Relaxed structures: BaCu on amorphous SiO2

The learned potential PET-MAD made the oxide and the electrode by melting and quenching. DFT then relaxed the atoms toward forces of 0.1 eV/Å.

A periodic stack of oxide and electrode (Ba16Cu16O68Si34), relaxed in r2SCAN:
134
Lattice="10.5 0 0 0 10.5 0 0 0 26.1908" pbc="T T T"
O 5.053 1.544 0.278
Si 9.394 7.531 0.865
O 7.963 8.275 1.009
O 2.93 0.404 1.163
Si 6.457 8.811 1.198
O 10.478 8.558 1.453
O 9.677 6.147 1.668
Si 5.559 1.277 1.795
O 6.27 10.318 1.868
O 5.77 7.652 2.089
O 0.825 0.302 2.323
O 6.252 2.628 2.451
O 1.783 5.83 2.537
Si 2.383 0.757 2.69
Si 10.441 9.552 2.699
O 3.996 4.265 2.806
Si 0.186 5.571 2.813
O 4.235 1.583 2.857
O 10.471 3.974 2.884
O 8.911 9.956 3.145
O 1.818 2.14 3.442
Si 4.913 3.059 3.352
Si 3.036 5.411 3.499
Si 5.546 7.189 3.599
O 4.024 6.678 3.742
O 2.976 10.11 3.737
O 9.49 1.828 3.919
Si 0.338 2.74 3.87
O 0.578 8.887 4.037
O 6.581 6.075 4.241
O 10.281 6.279 4.219
Si 8.739 0.489 4.394
O 5.838 8.503 4.517
O 7.179 0.706 4.803
O 5.175 3.249 4.914
O 2.442 4.91 4.899
Si 3.254 10.018 5.322
O 0.466 3.229 5.401
O 4.44 0.63 5.643
Si 0.41 9.389 5.561
O 9.578 10.344 5.673
Si 7.033 6.007 5.817
Si 10.148 6.531 5.805
Si 6.06 0.655 5.998
O 1.77 10.186 6.029
O 8.544 6.486 6.117
Si 5.47 8.447 6.107
O 3.853 8.669 6.06
Si 1.626 4.163 6.178
O 6.932 4.496 6.384
O 0.123 8.007 6.366
Si 5.642 3.465 6.486
O 0.502 5.444 6.634
O 6.019 7.019 6.655
O 6.275 9.715 6.78
O 6.28 1.98 6.897
O 4.583 3.928 7.537
Ba 9.356 3.571 8.168
Ba 3.174 1.812 8.518
Ba 2.816 5.714 8.687
Ba 8.624 9.051 8.756
Cu 10.118 1.49 10.305
Cu 1.353 3.216 10.445
Cu 9.923 6.369 10.445
Ba 6.769 5.481 10.873
Cu 9.681 4 11.19
Cu 7.962 2.225 11.319
Ba 1.31 9.185 11.271
Cu 2.987 1.811 11.541
Cu 8.68 10.454 11.531
Cu 8.566 8.037 11.837
Ba 5.635 9.776 12.188
Ba 1.972 5.441 12.639
Cu 9.453 5.88 12.781
Cu 8.148 3.849 13.109
Ba 0.328 1.785 13.372
Cu 10.207 7.987 13.615
Cu 7.685 1.398 13.665
Ba 5.025 3.027 13.684
Cu 8.592 9.69 13.807
Cu 9.831 4.522 14.775
Ba 7.48 6.692 15.084
Cu 7.779 3.21 15.366
Ba 1.04 6.982 16.157
Ba 8.916 0.506 16.833
Cu 8.917 4.514 17
O 0.051 8.905 17.506
Ba 5.921 3.564 17.936
Si 0.213 9.02 19.058
O 0.172 0.135 19.452
O 7.015 7.543 19.484
O 1.673 8.503 19.598
Si 7.928 9.02 19.623
Ba 9.391 5.457 19.909
O 9.503 8.303 19.941
O 4.354 8.108 20.006
O 5.218 5.598 20.053
O 2.667 6.147 20.101
Si 5.68 7.178 20.293
Si 2.803 7.753 20.42
O 1.054 2.316 20.574
O 3.331 3.688 20.696
Si 3.812 5.227 20.818
Si 0.458 0.836 20.852
O 7.48 9.412 21.296
Si 1.982 3.25 21.507
Ba 7.162 1.566 21.934
O 1.117 4.586 21.924
O 6.043 7.312 21.877
O 1.427 10.469 21.878
O 9.715 0.738 21.996
O 2.631 7.89 22.038
O 3.956 5.664 22.378
Si 6.908 8.512 22.523
O 2.396 2.502 22.87
Si 0.287 10.463 23.075
O 10.083 6.217 23.221
Si 3.203 6.878 23.184
Si 0.819 5.167 23.447
O 5.92 9.464 23.424
O 8.058 7.887 23.462
O 10.416 8.983 23.593
Si 9.574 7.612 23.929
O 2.021 6.116 23.992
O 0.635 1.045 24.24
O 4.088 7.726 24.227
Si 1.566 2.4 24.275
O 0.736 3.82 24.394
Si 4.865 9.092 24.629
O 3.828 10.322 24.88
O 2.668 2.185 25.43
O 9.663 7.296 25.494
Si 3.586 0.979 26.006
O 5.717 8.837 25.963
